Relaxed surfaces of BaS4H2 (P21)

Miller indices refer to the conventional cell with roughly a = 10.4 Å, b = 6.7 Å, c = 4.2 Å, beta = 100.5°. A slab's termination, or an adsorbate's site, needn't be the most stable one. Unless it was free, the lattice is the bulk crystal's, which may come from another functional.

A (100) slab (4 Ba, 8 H and 16 S atoms), relaxed in r2SCAN+rVV10:
28
Lattice="4.1715 0 0 0 6.6666 0 0 0 36.5943" pbc="T T F"
H 1.024 1.008 8.101
S 1.982 1.248 9.011
H 1.719 2.592 9.129
S 2.157 4.576 10.14
S 3.294 3.372 11.363
Ba 4.148 6.637 11.517
S 2.163 2.172 12.662
S 1.963 5.48 13.688
S 0.795 0.03 14.916
Ba 0.029 3.301 14.854
S 1.943 1.162 16.205
S 2.225 4.416 17.271
H 2.212 5.782 17.262
H 0.676 0.952 18.108
H 1.601 4.285 18.486
S 0.052 1.083 19.324
H 0.065 2.449 19.332
S 0.335 4.496 20.39
S 1.483 3.363 21.678
Ba 2.249 6.635 21.741
S 0.314 2.147 22.906
S 0.114 5.505 23.932
Ba 2.301 3.304 25.077
S 3.155 0.038 25.231
S 0.12 1.242 26.454
H 0.558 5.926 27.466
S 0.295 4.581 27.583
H 1.253 4.341 28.493

A (100) slab (6 Ba, 12 H and 24 S atoms), relaxed in r2SCAN+rVV10 with the first 16 atoms held:
42
Lattice="4.1715 0 0 0 6.6666 0 0 0 46.794" pbc="T T F"
H 0.689 0.993 18.1
H 1.589 4.326 18.494
S 0.035 1.104 19.319
H 0.048 2.486 19.35
S 0.311 4.511 20.373
Ba 2.222 0 21.711
S 1.481 3.384 21.685
S 0.289 2.152 22.92
S 0.094 5.486 23.874
S 3.074 0.051 25.109
Ba 2.333 3.334 25.083
S 0.072 1.178 26.421
H 0.335 5.819 27.444
S 0.349 4.437 27.475
H 2.966 0.993 28.3
H 3.866 4.326 28.694
H 0.996 1.077 8.105
S 1.952 1.298 9.023
H 1.703 2.646 9.145
S 2.141 4.617 10.153
S 3.28 3.416 11.377
Ba 4.13 0.018 11.524
S 2.147 2.217 12.677
S 1.946 5.528 13.697
S 0.777 0.078 14.926
Ba 0.013 3.348 14.867
S 1.926 1.208 16.216
S 2.21 4.46 17.276
H 2.199 5.826 17.271
S 2.345 1.127 29.518
H 2.356 2.493 29.523
S 2.629 4.541 30.578
Ba 0.37 0.015 31.927
S 3.778 3.411 31.868
S 2.609 2.195 33.097
S 2.408 5.55 34.117
Ba 0.425 3.352 35.27
S 1.275 0.083 35.417
S 2.414 1.284 36.641
H 2.852 5.98 37.649
S 2.603 4.632 37.771
H 3.559 4.411 38.689
